Relaxed crystal structures

KFeS2 (C2/c), relaxed in PBE:
{"group": "C2/c", "cell": {"a": 7.117, "b": 11.529, "c": 5.279, "beta": 112.08}, "sites": [["K", "4e", 0, 0.1432, 0.25], ["Fe", "4e", 0, 0.5019, 0.25], ["S", "8f", 0.1915, 0.3924, 0.1007]]}

FeCr2S4 (Fd-3m), relaxed in PBE:
{"group": "Fd-3m", "origin": 2, "cell": {"a": 9.897}, "sites": [["Fe", "8a", 0.125, 0.125, 0.125], ["Cr", "16d", 0.5, 0.5, 0.5], ["S", "32e", 0.2579, 0.2579, 0.2579]]}

K2Mn3S4 (Ibam), relaxed in PBE:
{"group": "Ibam", "cell": {"a": 5.579, "b": 11.064, "c": 13.307}, "sites": [["K", "8j", 0.2379, 0.3762, 0], ["Mn", "4a", 0, 0, 0.25], ["Mn", "8g", 0, 0.255, 0.25], ["S", "16k", 0.2319, 0.1321, 0.148]]}

K2Mn2FeS4 (C222), relaxed in PBE:
{"group": "C222", "cell": {"a": 5.435, "b": 13.258, "c": 5.496}, "sites": [["K", "4k", 0.25, 0.25, 0.7484], ["Fe", "2a", 0, 0, 0], ["Mn", "2b", 0, 0.5, 0], ["Mn", "2d", 0, 0, 0.5], ["S", "8l", 0.2373, 0.1007, 0.2429]]}

MnFe2S4 (I-4), relaxed in PBE:
{"group": "I-4", "cell": {"a": 5.335, "c": 10.246}, "sites": [["Mn", "2a", 0, 0, 0], ["Fe", "2b", 0, 0, 0.5], ["Fe", "2c", 0, 0.5, 0.25], ["S", "8g", 0.249, 0.2716, 0.1277]]}

KCr3S5 (C2/m), relaxed in PBE:
{"group": "C2/m", "cell": {"a": 19.252, "b": 3.528, "c": 12.09, "beta": 123.21}, "sites": [["K", "4i", 0.2564, 0.5, 0.1745], ["Cr", "2a", 0, 0, 0], ["Cr", "2c", 0, 0, 0.5], ["Cr", "4i", 0.9872, 0.5, 0.2268], ["Cr", "4i", 0.162, 0.5, 0.3869], ["S", "4i", 0.0782, 0.5, 0.1489], ["S", "4i", 0.0745, 0, 0.3917], ["S", "4i", 0.094, 0, 0.9212], ["S", "4i", 0.0797, 0.5, 0.6553], ["S", "4i", 0.243, 0, 0.3833]]}

KCr3S5 (P21/m), relaxed in PBE:
{"group": "P2_1/m", "cell": {"a": 8.505, "b": 3.529, "c": 12.127, "beta": 108.36}, "sites": [["K", "2e", 0.4828, 0.25, 0.6689], ["Cr", "2e", 0.9734, 0.25, 0.8603], ["Cr", "2e", -0.0157, 0.75, 0.6118], ["Cr", "2e", 0.3214, 0.25, 0.9308], ["S", "2e", 0.155, 0.75, 0.9845], ["S", "2e", 0.1343, 0.25, 0.7348], ["S", "2e", 0.8195, 0.75, 0.7452], ["S", "2e", 0.1767, 0.75, 0.5022], ["S", "2e", 0.4766, 0.75, 0.8853]]}

K2Mn2FeS4 (Ccc2), relaxed in PBE:
{"group": "Ccc2", "cell": {"a": 5.481, "b": 13.344, "c": 10.845}, "sites": [["K", "4a", 0, 0, 0.372], ["K", "4b", 0, 0.5, 0.1205], ["Mn", "4c", 0.25, 0.25, 0.0007], ["Fe", "4c", 0.25, 0.25, 0.2535], ["Mn", "4c", 0.25, 0.25, 0.739], ["S", "8d", 0.4926, 0.3522, 0.1297], ["S", "8d", 0.4854, 0.1491, 0.8631]]}

K2Mn2FeS4 (Ccce), relaxed in PBE:
{"group": "Ccce", "origin": 1, "cell": {"a": 5.549, "b": 13.2, "c": 10.842}, "sites": [["K", "8h", 0.25, 0.25, 0.3773], ["Fe", "4a", 0, 0, 0], ["Mn", "8g", 0, 0, 0.2533], ["S", "16i", 0.233, 0.0997, 0.1289]]}

KCr3S5 (C2/m), relaxed in PBE:
{"group": "C2/m", "cell": {"a": 17.225, "b": 3.516, "c": 13.586, "beta": 124.07}, "sites": [["K", "4i", 0.2226, 0.5, 0.3388], ["Cr", "2a", 0, 0, 0], ["Cr", "2c", 0, 0, 0.5], ["Cr", "4i", 0.8353, 0.5, 0.996], ["Cr", "4i", 0.9509, 0.5, 0.259], ["S", "4i", 0.8351, 0, 0.1241], ["S", "4i", 1.0004, 0.5, 0.1204], ["S", "4i", 0.8347, 0, 0.8807], ["S", "4i", 0.058, 0, 0.3729], ["S", "4i", 0.8937, 0.5, 0.3801]]}
